Relaxed point defects in Ba3CuZrScO7 (P4/nmm)

Each is one defect in a periodic cell, named by the atoms that it adds and removes. Nearby atoms may have rearranged, and its site needn't be the most stable one. Unless it was free, the lattice is the bulk crystal's, which may come from another functional.

One interstitial Cu atom (Ba24Cu9O56Sc8Zr8, charge +1), loosely relaxed in r2SCAN:
105
Lattice="11.8009 0 0 0 11.8009 0 0 0 12.1531" pbc="T T T"
Cu 7.384 1.478 0.022
Cu 1.472 7.366 0.022
Cu 7.374 7.382 0.006
Cu 2.96 11.795 1.126
O 4.263 10.483 1.637
O 1.645 1.309 1.667
O 7.429 1.534 1.817
O 4.474 4.485 1.782
O 10.303 4.452 1.767
O 1.42 7.326 1.818
O 7.4 7.357 1.796
O 10.268 10.28 1.783
Ba 10.31 1.468 2.119
Ba 1.486 4.445 2.121
Ba 7.428 4.471 2.141
Ba 10.283 7.326 2.14
Ba 4.412 7.36 2.118
Ba 7.395 10.342 2.12
Ba 4.692 1.78 2.188
Ba 1.173 10.061 2.185
O 0.04 2.913 3.809
O 5.878 8.875 3.829
O 2.951 0.003 3.875
O 5.911 0.038 3.897
O 8.853 0.004 3.935
O 2.967 2.949 3.897
O 8.889 2.928 3.946
O 0.024 5.865 3.946
O 2.951 5.902 3.934
O 5.884 5.944 3.946
O 2.913 8.844 3.9
O 8.811 8.871 3.946
O 0.006 11.786 3.897
Zr 1.512 1.443 4.036
O 5.977 3.016 4.017
Sc 10.345 4.409 3.993
O 8.843 5.911 3.951
Zr 7.358 7.397 4.033
O 11.739 8.777 4.017
Sc 4.397 10.357 3.986
Zr 7.419 1.479 4.087
Sc 4.436 4.469 4.05
Zr 1.474 7.333 4.088
Sc 10.286 10.319 4.05
O 1.49 1.464 6.038
O 4.415 10.339 6.038
Ba 4.445 1.488 6.101
O 7.403 1.462 6.097
Ba 10.346 1.473 6.102
Ba 1.48 4.409 6.099
O 4.416 4.448 6.102
Ba 7.392 4.443 6.1
O 10.348 4.405 6.075
O 1.489 7.351 6.098
Ba 4.429 7.382 6.101
O 7.355 7.398 6.064
Ba 10.309 7.361 6.099
Ba 1.466 10.309 6.105
Ba 7.373 10.323 6.099
O 10.308 10.338 6.102
Zr 4.429 4.428 8.145
Zr 10.33 4.423 8.121
Zr 4.429 10.324 8.093
Zr 10.325 10.325 8.146
O 5.896 -0.001 8.199
Sc 1.477 1.475 8.157
Sc 7.382 1.476 8.191
O 2.962 2.951 8.203
O 5.899 2.955 8.226
O 8.858 2.955 8.238
O 11.799 2.956 8.169
O 2.956 5.895 8.248
O 5.9 5.896 8.234
O 8.858 5.897 8.209
O 11.798 5.895 8.239
Sc 1.476 7.371 8.192
Sc 7.376 7.378 8.168
O 2.953 8.858 8.199
O 5.901 8.853 8.162
O 8.858 8.853 8.235
O 11.798 8.853 8.228
O 0.002 11.791 8.206
O 2.958 11.796 8.231
O 8.857 11.796 8.247
Ba 4.439 1.478 10.02
Ba 10.327 1.488 10.026
Ba 1.466 4.427 10.031
Ba 7.385 4.43 10.036
Ba 4.44 7.38 10.026
Ba 10.323 7.37 10.041
Ba 1.477 10.314 10.022
Ba 7.377 10.314 10.028
O 1.394 1.564 10.292
O 10.341 4.413 10.349
O 4.507 10.25 10.261
O 7.349 1.46 10.396
O 4.416 4.402 10.363
O 1.49 7.404 10.396
O 7.366 7.387 10.377
O 10.352 10.338 10.364
Cu 1.481 1.475 12.047
Cu 4.426 10.329 12.024
Cu 4.423 4.438 12.15
Cu 10.333 4.423 12.139
Cu 10.314 10.331 12.15

One interstitial Sc atom (Ba24Cu8O56Sc9Zr8, charge +3), loosely relaxed in r2SCAN:
105
Lattice="11.8009 0 0 0 11.8009 0 0 0 12.1531" pbc="T T T"
Cu 1.665 1.646 0.041
Cu 4.31 4.319 0.036
Cu 10.288 4.424 0.008
Cu 1.48 7.42 0.041
Cu 7.373 7.376 0.031
Ba 5.199 0.555 1.38
O 7.612 1.438 1.714
O 4.38 10.015 1.685
O 1.789 1.921 1.815
O 4.067 4.272 1.816
O 10.273 4.444 1.798
O 1.478 7.432 1.845
O 7.408 7.369 1.831
O 10.344 10.311 1.784
Ba 10.307 1.491 2.099
Ba 7.412 4.438 2.082
Ba 1.253 4.636 2.089
Ba 4.421 7.365 2.111
Ba 7.628 10.122 2.098
Ba 1.473 10.274 2.073
Ba 10.328 7.375 2.155
Sc 3.637 2.448 2.683
O 3.233 0.479 3.581
O 5.529 2.673 3.58
O 6.07 11.619 3.64
O 0.135 11.743 3.829
O 11.695 2.863 3.947
O 8.67 3.037 3.946
O 6.002 5.791 3.868
O 8.918 0.099 3.972
Zr 7.348 1.448 3.989
O 0.029 5.902 3.991
O 8.88 5.948 3.967
O 3.058 6.089 4.022
O 5.816 8.76 3.986
O 11.759 8.839 3.954
O 8.822 8.881 3.986
O 2.828 9.051 3.991
Sc 4.457 10.322 3.993
Sc 10.353 10.338 4.037
Zr 1.36 1.476 4.127
O 2.732 3.239 4.148
Sc 10.277 4.44 4.055
Zr 1.466 7.445 4.102
Zr 7.375 7.359 4.085
Sc 4.429 4.628 4.169
O 7.212 1.488 5.993
O 4.425 10.469 6.031
O 1.478 1.385 6.084
Ba 4.399 1.513 6.124
Ba 10.255 1.496 6.149
O 10.328 4.431 6.115
O 4.539 4.455 6.128
O 7.35 7.335 6.096
O 1.449 7.403 6.117
Ba 10.323 7.385 6.128
Ba 7.391 10.325 6.096
O 10.382 10.368 6.092
Ba 1.414 4.505 6.177
Ba 7.421 4.458 6.172
Ba 4.419 7.45 6.17
Ba 1.442 10.29 6.181
Zr 10.323 10.343 8.148
Zr 4.425 10.355 8.109
O 2.946 0.006 8.241
O 5.88 0.023 8.24
O 8.835 0.003 8.151
Sc 1.469 1.481 8.215
Sc 7.36 1.485 8.157
O 8.857 2.948 8.175
O 0.014 2.975 8.237
O 2.966 2.957 8.212
Zr 4.433 4.446 8.186
Zr 10.321 4.437 8.175
O 2.944 5.893 8.243
Sc 1.469 7.393 8.226
Sc 7.373 7.385 8.203
O 2.967 8.866 8.186
O 5.9 8.886 8.173
O 8.861 8.861 8.215
O 11.785 0.023 8.262
O 5.9 2.974 8.253
O 5.885 5.918 8.288
O 8.839 5.892 8.251
O 11.781 5.919 8.269
O 0.006 8.886 8.257
Ba 4.41 1.499 9.99
Ba 10.347 1.481 10.036
Ba 4.428 7.372 10.04
Ba 7.383 10.327 10.01
Ba 1.462 4.448 10.067
Ba 7.378 4.435 10.062
Ba 10.315 7.398 10.068
Ba 1.468 10.349 10.055
O 7.425 1.483 10.323
O 4.418 10.307 10.303
O 1.5 1.467 10.426
O 4.433 4.411 10.405
O 10.307 4.403 10.373
O 1.494 7.398 10.413
O 7.367 7.421 10.403
O 10.292 10.362 10.36
Cu 4.334 10.001 12.038
Cu 7.645 1.499 12.067
Cu 10.333 10.344 12.148

One interstitial Sc atom (Ba24Cu8O56Sc9Zr8, charge +2, atomic moments summing to 0.4 μB), loosely relaxed in r2SCAN:
105
Lattice="11.8009 0 0 0 11.8009 0 0 0 12.1531" pbc="T T T"
Cu 4.317 4.231 0.038
Cu 10.285 4.422 0.008
Cu 1.486 7.436 0.033
Cu 7.383 7.38 0.025
Cu 1.695 1.614 0.06
Ba 5.305 0.507 1.098
O 7.608 1.608 1.729
O 4.246 10.05 1.699
O 1.882 1.802 1.846
O 4.137 4.066 1.817
O 10.286 4.441 1.797
O 1.475 7.433 1.834
O 7.423 7.371 1.826
O 10.349 10.304 1.79
Ba 10.28 1.492 2.105
Ba 7.413 4.436 2.094
Ba 1.338 4.562 2.114
Ba 4.428 7.423 2.113
Ba 10.341 7.365 2.15
Ba 7.624 10.13 2.111
Ba 1.479 10.294 2.083
Sc 3.759 2.265 2.791
O 6.012 11.698 3.525
O 3.191 0.413 3.765
O 5.561 2.734 3.769
O 0.101 11.759 3.84
O 11.707 2.882 3.913
O 5.967 5.829 3.855
O 3.029 6.047 3.941
O 8.882 0.073 3.953
Zr 7.323 1.456 3.982
O 8.692 3.024 3.993
Sc 10.287 4.443 4.04
O 0.028 5.903 3.968
O 8.866 5.934 3.969
O 5.857 8.812 3.953
O 8.855 8.848 4.016
O 11.777 8.844 3.964
O 2.861 9.016 4.017
Sc 10.35 10.332 4.036
Sc 4.446 10.381 3.962
Zr 1.47 7.435 4.08
Zr 7.376 7.366 4.075
Zr 1.35 1.479 4.151
O 2.757 3.18 4.163
Sc 4.426 4.607 4.158
O 7.212 1.43 6.001
O 4.476 10.481 6.032
O 1.41 1.411 6.114
Ba 10.228 1.495 6.139
O 10.356 4.444 6.108
O 4.504 4.517 6.135
O 7.325 7.329 6.089
O 1.455 7.368 6.102
Ba 10.323 7.389 6.118
Ba 4.42 7.473 6.139
Ba 7.39 10.323 6.104
O 10.385 10.391 6.095
Ba 4.399 1.516 6.172
Ba 1.419 4.504 6.173
Ba 7.411 4.457 6.157
Ba 1.445 10.296 6.169
O 8.855 2.958 8.132
O 2.959 8.868 8.134
Zr 4.422 10.353 8.11
O 2.939 0.014 8.224
O 8.837 0.013 8.166
Sc 1.45 1.488 8.225
Sc 7.36 1.492 8.169
O 2.96 2.966 8.21
O 5.891 2.985 8.227
Zr 10.319 4.443 8.164
Zr 4.428 4.468 8.187
O 8.837 5.897 8.232
Sc 1.466 7.396 8.212
Sc 7.37 7.391 8.201
O 0.004 8.889 8.235
O 5.893 8.885 8.172
O 8.866 8.858 8.191
Zr 10.318 10.348 8.152
O 5.869 0.032 8.287
O 11.779 0.027 8.288
O 0.008 2.986 8.263
O 2.935 5.9 8.263
O 5.881 5.927 8.298
O 11.779 5.924 8.269
Ba 4.386 1.519 9.969
Ba 10.335 1.488 10.047
Ba 4.425 7.386 10.042
Ba 7.365 10.341 10.045
Ba 7.378 4.442 10.061
Ba 1.456 4.457 10.077
Ba 10.308 7.405 10.063
Ba 1.47 10.342 10.055
O 7.463 1.579 10.313
O 4.335 10.252 10.287
O 1.512 1.491 10.438
O 4.421 4.404 10.408
O 10.29 4.413 10.369
O 1.492 7.419 10.402
O 7.381 7.416 10.393
O 10.293 10.34 10.359
Cu 4.245 9.96 12.039
Cu 7.687 1.632 12.068
Cu 10.335 10.334 12.151

One interstitial Zr atom (Ba24Cu8O56Sc8Zr9, charge +4), loosely relaxed in r2SCAN:
105
Lattice="11.8009 0 0 0 11.8009 0 0 0 12.1531" pbc="T T T"
Cu 10.251 4.437 0.011
Cu 7.371 7.398 0.036
Cu 1.565 7.521 0.041
Cu 10.301 10.333 0.004
Cu 4.404 4.22 0.12
Ba 5.356 0.079 0.532
O 3.308 1.362 1.143
O 7.569 1.659 1.747
O 4.189 9.926 1.693
O 10.278 4.444 1.797
O 1.493 7.439 1.842
O 7.385 7.391 1.839
O 10.321 10.32 1.793
O 4.402 3.936 1.924
Ba 10.233 1.511 2.108
Ba 7.368 4.469 2.114
Ba 1.441 4.57 2.117
Ba 4.433 7.374 2.14
Ba 10.347 7.355 2.131
Ba 1.455 10.295 2.122
Ba 7.637 10.125 2.16
Zr 4.193 1.902 2.879
O 5.617 0.285 3.23
O 0.027 0.053 3.827
O 3 0.323 3.787
O 0.029 2.945 3.77
O 0.006 5.925 3.945
O 5.893 5.924 3.931
O 2.939 5.955 3.899
O 5.941 8.983 3.948
O 8.723 11.767 3.927
Zr 7.337 1.476 3.98
O 5.698 2.869 4.001
O 8.751 2.945 4.005
O 2.879 2.973 3.985
Sc 10.304 4.456 4.016
O 8.827 5.913 3.974
O 8.88 8.835 3.979
O 0.001 8.884 3.971
Sc 10.343 10.335 4.044
Sc 4.405 10.372 3.956
Sc 4.406 4.594 4.141
Zr 1.459 7.434 4.086
Zr 7.379 7.383 4.084
O 2.907 8.974 4.061
Zr 1.339 1.5 4.289
O 7.199 1.363 6.005
O 4.457 10.538 6.047
O 10.355 4.426 6.089
O 4.358 4.505 6.146
Ba 7.372 4.458 6.145
O 1.46 7.372 6.108
O 7.319 7.386 6.091
Ba 10.314 7.391 6.127
O 10.347 10.416 6.092
O 1.378 1.491 6.197
Ba 10.188 1.511 6.196
Ba 1.417 4.544 6.207
Ba 4.406 7.485 6.155
Ba 1.443 10.29 6.197
Ba 7.385 10.308 6.153
Ba 4.398 1.533 6.315
Zr 10.309 10.367 8.149
O 8.811 0.025 8.206
Sc 7.341 1.498 8.188
O 5.854 3.002 8.203
O 8.81 2.974 8.157
Zr 4.387 4.509 8.192
Zr 10.294 4.459 8.158
O 8.821 5.926 8.207
Sc 1.45 7.423 8.233
Sc 7.354 7.4 8.189
O 2.933 8.917 8.17
O 5.863 8.911 8.215
O 8.825 8.894 8.204
O 11.775 8.9 8.223
Zr 4.393 10.38 8.153
O 5.85 0.042 8.328
O 11.752 0.038 8.273
O 2.923 0.062 8.305
Sc 1.395 1.525 8.309
O 2.915 3.007 8.293
O 11.761 3.006 8.256
O 2.92 5.941 8.29
O 5.866 5.935 8.264
O 11.77 5.933 8.266
Ba 4.406 1.645 9.952
Ba 7.41 10.298 9.999
Ba 10.287 1.515 10.083
Ba 1.41 4.497 10.115
Ba 7.356 4.483 10.061
Ba 4.428 7.357 10.053
Ba 10.291 7.405 10.066
Ba 1.397 10.361 10.059
O 7.327 1.54 10.377
O 10.25 4.451 10.369
O 7.367 7.424 10.403
O 1.475 7.478 10.412
O 4.36 10.321 10.426
O 10.269 10.336 10.366
O 1.208 1.573 10.467
O 4.42 4.456 10.471
Cu 2.077 1.471 12.002
Cu 7.667 1.766 12.11
Cu 3.869 9.648 12.056

O in place of one Ba atom (Ba23Cu8O57Sc8Zr8, charge -2), loosely relaxed in r2SCAN:
104
Lattice="11.8009 0 0 0 11.8009 0 0 0 12.1531" pbc="T T T"
Cu 1.606 1.314 0.049
Cu 7.451 1.479 0.045
Cu 10.335 4.439 0.008
Cu 4.427 4.511 0.027
Cu 1.482 7.378 0.031
Cu 7.38 7.38 0.031
Cu 10.335 10.335 0.007
Cu 4.269 10.446 0.041
O 1.298 1.543 1.817
O 7.553 1.49 1.833
O 10.34 4.451 1.785
O 4.44 4.654 1.802
O 1.489 7.388 1.82
O 7.392 7.385 1.82
O 4.51 10.098 1.784
O 10.343 10.335 1.785
Ba 10.34 1.495 2.143
Ba 1.526 4.417 2.137
Ba 7.35 4.413 2.13
Ba 10.349 7.394 2.14
Ba 1.559 10.4 2.111
Ba 7.365 10.371 2.133
Ba 4.452 7.382 2.152
Sc 4.441 4.4 3.939
O 0.027 5.917 3.937
O 8.866 5.922 3.93
O 8.859 8.869 3.93
O 0.016 0.031 3.974
O 8.875 0.028 3.97
Zr 1.553 1.494 3.994
Zr 7.333 1.492 3.977
O 0.016 2.956 3.973
O 2.891 3.045 4.036
O 5.99 3.04 4.035
O 8.871 2.96 3.972
Sc 10.343 4.428 3.992
O 2.963 5.933 3.977
O 5.925 5.929 3.986
Zr 1.5 7.403 4.042
O 0.003 8.846 3.961
O 2.967 8.859 3.971
O 5.924 8.858 3.98
Sc 4.448 10.386 3.962
Sc 10.352 10.358 3.987
O 5.998 11.742 4.04
O 2.91 11.762 3.993
Zr 7.389 7.391 4.051
Ba 4.456 1.505 6.004
Ba 10.33 1.49 6.033
Ba 1.496 10.357 6.047
O 1.515 1.471 6.082
O 7.396 1.492 6.078
Ba 1.503 4.433 6.055
O 4.437 4.442 6.106
Ba 7.379 4.417 6.065
O 10.333 4.464 6.098
O 1.486 7.387 6.093
Ba 4.441 7.378 6.063
O 7.423 7.387 6.094
Ba 10.35 7.398 6.082
O 10.333 10.33 6.098
O 4.415 10.361 6.102
Ba 7.399 10.366 6.065
Sc 1.492 1.489 8.147
Zr 4.439 4.415 8.131
Zr 10.337 4.437 8.125
Zr 4.44 10.348 8.121
Zr 10.344 10.339 8.128
O 0.01 0.008 8.246
O 5.91 0.003 8.249
O 8.869 0.007 8.239
Sc 7.373 1.485 8.156
O 0.009 2.969 8.222
O 5.928 2.981 8.234
O 2.97 5.906 8.246
Sc 1.49 7.391 8.175
Sc 7.389 7.387 8.173
O 11.779 8.836 8.22
O 5.907 8.866 8.225
O 2.97 0.011 8.314
O 2.96 2.966 8.257
O 8.868 2.968 8.253
O 0.008 5.905 8.256
O 5.908 5.907 8.26
O 8.873 5.912 8.265
O 2.972 8.867 8.255
O 8.867 8.867 8.265
Ba 10.336 1.494 10.039
Ba 1.492 4.441 10.047
Ba 7.379 4.416 10.047
Ba 4.44 7.386 10.036
Ba 10.342 7.391 10.044
Ba 7.394 10.352 10.038
Ba 1.498 10.347 10.055
Ba 4.408 1.456 10.172
O 7.374 1.479 10.414
O 1.388 1.628 10.434
O 4.435 4.416 10.387
O 10.346 4.431 10.373
O 1.48 7.386 10.403
O 7.374 7.393 10.403
O 4.561 10.259 10.401
O 10.343 10.341 10.371
O 2.835 11.68 12.052

O in place of one Ba atom (Ba23Cu8O57Sc8Zr8, charge -4), loosely relaxed in r2SCAN:
104
Lattice="11.8009 0 0 0 11.8009 0 0 0 12.1531" pbc="T T T"
Cu 1.432 1.485 0.027
Cu 7.464 1.488 0.042
Cu 10.344 4.436 0.007
Cu 4.443 4.521 0.03
Cu 1.479 7.379 0.027
Cu 7.383 7.391 0.033
Cu 4.436 10.29 0.024
Cu 10.329 10.331 0.009
O 7.56 1.506 1.83
O 10.354 4.438 1.787
O 4.463 4.658 1.802
O 1.491 7.382 1.814
O 7.376 7.403 1.825
O 10.314 10.332 1.785
O 1.281 1.584 1.871
O 4.555 10.085 1.859
Ba 1.716 10.524 1.957
Ba 1.52 4.386 2.121
Ba 7.352 4.41 2.149
Ba 10.356 7.41 2.145
Ba 7.314 10.362 2.123
Ba 10.363 1.507 2.15
Ba 4.464 7.412 2.15
O 0.03 5.918 3.929
O 8.873 5.927 3.884
O 8.863 8.865 3.933
Sc 4.454 10.384 3.947
O 0.01 0.038 3.989
O 8.879 0.033 3.965
Zr 1.548 1.497 3.973
Zr 7.346 1.491 3.989
O 0.002 2.973 4.044
O 5.988 3.036 4.039
O 8.869 2.97 3.973
O 2.882 3.062 4.043
Sc 4.437 4.407 3.954
Sc 10.342 4.439 3.999
O 2.967 5.937 3.968
O 5.934 5.925 3.989
Zr 1.506 7.415 4.021
O 11.789 8.832 3.981
O 2.974 8.855 3.989
Sc 10.361 10.363 3.969
O 2.921 11.775 4.009
Zr 7.4 7.389 4.058
O 5.937 8.842 4.061
O 6.011 11.742 4.053
Ba 4.436 1.483 6.02
Ba 10.348 1.483 6.03
Ba 1.51 10.376 6.033
O 1.531 1.459 6.081
O 7.41 1.49 6.082
Ba 1.507 4.424 6.061
Ba 7.361 4.402 6.067
O 4.431 4.452 6.114
O 10.28 4.52 6.096
O 7.482 7.331 6.096
O 1.492 7.371 6.084
Ba 4.433 7.389 6.069
Ba 10.37 7.414 6.07
O 10.315 10.337 6.098
O 4.401 10.376 6.109
Ba 7.386 10.369 6.065
O 11.79 2.981 8.134
Zr 10.33 4.443 8.119
O 5.923 8.847 8.136
Zr 4.445 10.343 8.146
Zr 10.343 10.342 8.13
O 5.916 0.004 8.228
O 11.799 0.011 8.229
Sc 1.487 1.495 8.167
Sc 7.363 1.483 8.182
O 2.967 2.963 8.244
O 5.95 3.005 8.216
Zr 4.433 4.405 8.152
Sc 1.492 7.39 8.172
Sc 7.392 7.38 8.168
O 11.763 8.821 8.194
O 2.976 8.852 8.242
O 2.965 0.004 8.323
O 8.865 0.002 8.255
O 8.869 2.972 8.26
O 2.966 5.903 8.26
O 5.906 5.908 8.266
O 8.865 5.908 8.303
O 11.798 5.911 8.257
O 8.868 8.863 8.269
Ba 10.377 1.504 10.041
Ba 1.471 4.398 10.048
Ba 4.456 7.416 10.046
Ba 10.347 7.393 10.041
Ba 7.37 4.41 10.05
Ba 7.359 10.333 10.058
Ba 1.509 10.365 10.116
Ba 4.251 1.326 10.339
O 1.346 1.692 10.335
O 4.635 10.215 10.314
O 7.373 1.483 10.414
O 4.438 4.415 10.391
O 10.359 4.417 10.369
O 1.462 7.4 10.4
O 7.368 7.401 10.403
O 10.361 10.325 10.372
O 2.73 11.553 11.993

O in place of one Ba atom (Ba23Cu8O57Sc8Zr8, charge -3, atomic moments summing to 0.9 μB), relaxed in r2SCAN:
104
Lattice="11.8009 0 0 0 11.8009 0 0 0 12.1531" pbc="T T T"
Cu 1.541 1.388 0.035
Cu 7.462 1.485 0.043
Cu 10.339 4.437 0.006
Cu 4.436 4.513 0.029
Cu 1.479 7.383 0.027
Cu 7.386 7.383 0.032
Cu 10.336 10.335 0.007
Cu 4.338 10.388 0.03
O 7.558 1.497 1.832
O 10.348 4.437 1.784
O 4.451 4.654 1.803
O 1.489 7.387 1.817
O 7.384 7.395 1.822
O 4.539 10.088 1.824
O 10.337 10.335 1.785
O 1.29 1.565 1.854
Ba 1.623 10.451 2.043
Ba 1.528 4.397 2.137
Ba 7.349 4.409 2.145
Ba 4.454 7.402 2.149
Ba 10.351 7.401 2.148
Ba 7.335 10.369 2.138
Ba 10.357 1.499 2.153
Sc 4.439 4.401 3.947
O 0.025 5.917 3.931
O 8.866 5.922 3.908
O 8.862 8.865 3.932
Sc 4.452 10.387 3.948
O 0.017 0.028 3.979
O 8.877 0.029 3.967
Zr 1.555 1.498 3.975
Zr 7.335 1.49 3.982
O 0.006 2.965 4.018
O 5.989 3.038 4.037
O 8.87 2.962 3.972
O 2.889 3.053 4.043
Sc 10.341 4.432 3.996
O 2.965 5.934 3.973
O 5.927 5.927 3.984
Zr 1.501 7.404 4.033
O 0 8.842 3.966
O 5.929 8.847 4.029
O 2.966 8.858 3.981
Sc 10.355 10.359 3.981
O 6.004 11.742 4.046
O 2.914 11.765 4.008
Zr 7.393 7.39 4.056
Ba 4.441 1.489 6.007
Ba 10.347 1.485 6.03
Ba 1.506 10.372 6.047
O 1.517 1.464 6.082
O 7.403 1.491 6.081
Ba 1.502 4.423 6.057
Ba 7.368 4.41 6.063
O 4.437 4.452 6.11
O 10.302 4.498 6.097
O 1.483 7.377 6.089
Ba 4.437 7.388 6.067
O 7.453 7.355 6.096
Ba 10.358 7.405 6.076
O 10.325 10.331 6.099
O 4.412 10.364 6.106
Ba 7.386 10.366 6.064
Zr 4.436 4.414 8.137
Zr 10.334 4.441 8.121
Zr 4.447 10.345 8.135
Zr 10.343 10.34 8.127
O 0.005 0.007 8.24
O 5.913 0.008 8.239
O 8.866 0.004 8.248
Sc 1.491 1.495 8.157
Sc 7.371 1.484 8.164
O 2.967 2.965 8.243
O 5.93 2.984 8.233
O 11.797 2.976 8.169
Sc 1.489 7.39 8.172
Sc 7.39 7.384 8.171
O 11.775 8.834 8.212
O 2.97 8.861 8.244
O 5.916 8.854 8.176
O 2.967 0.006 8.308
O 8.866 2.972 8.255
O 0.002 5.909 8.259
O 2.967 5.907 8.255
O 5.908 5.907 8.265
O 8.868 5.91 8.283
O 8.866 8.866 8.265
Ba 10.363 1.501 10.038
Ba 1.484 4.414 10.044
Ba 7.372 4.415 10.045
Ba 4.449 7.407 10.044
Ba 10.343 7.392 10.04
Ba 7.369 10.343 10.044
Ba 1.511 10.364 10.093
Ba 4.349 1.408 10.23
O 4.593 10.239 10.347
O 7.373 1.484 10.412
O 1.37 1.663 10.372
O 4.435 4.41 10.389
O 10.351 4.42 10.37
O 1.474 7.396 10.399
O 7.373 7.398 10.404
O 10.349 10.333 10.37
O 2.779 11.624 12.057

O in place of one Cu atom (Ba24Cu7O57Sc8Zr8, charge +1), loosely relaxed in r2SCAN:
104
Lattice="11.8009 0 0 0 11.8009 0 0 0 12.1531" pbc="T T T"
Cu 7.372 1.483 0.005
Cu 10.314 4.433 0.008
Cu 1.465 7.385 0.006
Cu 7.366 7.382 0.006
O 7.355 1.488 1.779
O 4.403 4.419 1.763
O 10.343 4.406 1.777
O 1.462 7.394 1.78
O 7.37 7.376 1.783
O 4.4 10.348 1.753
O 10.339 10.355 1.763
O 1.368 1.567 1.962
Ba 4.317 1.489 2.073
Ba 10.381 1.489 2.122
Ba 1.46 4.371 2.118
Ba 7.368 4.425 2.134
Ba 4.409 7.381 2.121
Ba 10.327 7.382 2.129
Ba 7.371 10.339 2.122
Ba 1.461 10.436 2.073
O 2.943 0.008 3.941
O 5.893 0.011 3.901
O 8.835 0.009 3.915
O 5.895 2.954 3.914
O 8.837 2.954 3.917
O 2.94 5.915 3.917
O 5.898 5.915 3.912
O 8.841 5.911 3.926
O 11.797 5.914 3.917
O 2.939 8.858 3.902
O 5.898 8.852 3.916
O 8.838 8.852 3.905
O 11.796 8.856 3.913
O 11.785 0.002 4
Zr 1.462 1.488 4.005
Zr 7.359 1.482 4.013
O 2.948 2.964 3.984
O 11.782 2.969 4.03
Sc 4.417 4.429 3.996
Sc 10.321 4.43 4.014
Zr 1.468 7.392 4.014
Zr 7.371 7.381 4.035
Sc 4.414 10.337 3.989
Sc 10.321 10.333 3.996
Ba 4.417 1.489 6.047
Ba 1.462 10.334 6.049
O 1.479 1.48 6.127
O 7.37 1.477 6.06
Ba 10.315 1.474 6.067
Ba 1.475 4.433 6.066
O 4.423 4.441 6.088
Ba 7.371 4.429 6.074
O 10.323 4.426 6.11
O 1.472 7.383 6.061
Ba 4.416 7.379 6.074
O 7.376 7.383 6.07
Ba 10.325 7.378 6.076
O 4.409 10.342 6.082
Ba 7.37 10.334 6.072
O 10.298 10.317 6.088
Sc 1.478 1.472 8.12
Sc 7.371 1.479 8.144
Zr 4.423 4.43 8.115
Zr 10.33 4.422 8.135
Sc 1.471 7.38 8.145
Zr 4.418 10.332 8.112
Zr 10.321 10.326 8.115
O 5.91 2.976 8.214
O 8.861 2.951 8.247
O 0 5.888 8.246
O 2.951 5.901 8.231
O 5.895 5.902 8.235
O 8.857 5.896 8.236
Sc 7.372 7.379 8.154
O 11.775 8.841 8.215
O 2.948 8.859 8.234
O 5.89 8.86 8.215
O 8.847 8.857 8.245
O 5.894 11.799 8.233
O 8.85 11.798 8.233
O 2.95 0.003 8.299
O 2.953 2.959 8.279
O 11.792 11.797 8.272
O 0.005 2.94 8.357
Ba 10.293 1.461 10.049
Ba 7.373 4.435 10.032
Ba 1.486 4.459 10.049
Ba 4.424 7.377 10.021
Ba 10.318 7.379 10.03
Ba 7.374 10.325 10.024
Ba 4.441 1.484 10.058
Ba 1.465 10.311 10.054
O 7.384 1.48 10.389
O 4.436 4.449 10.371
O 10.293 4.456 10.386
O 1.47 7.37 10.39
O 7.361 7.381 10.39
O 4.469 10.283 10.369
O 10.307 10.321 10.372
O 1.473 1.48 10.538
O 2.207 0.735 11.515
Cu 4.427 4.449 12.148
Cu 4.444 10.305 12.14
Cu 10.306 10.325 12.148
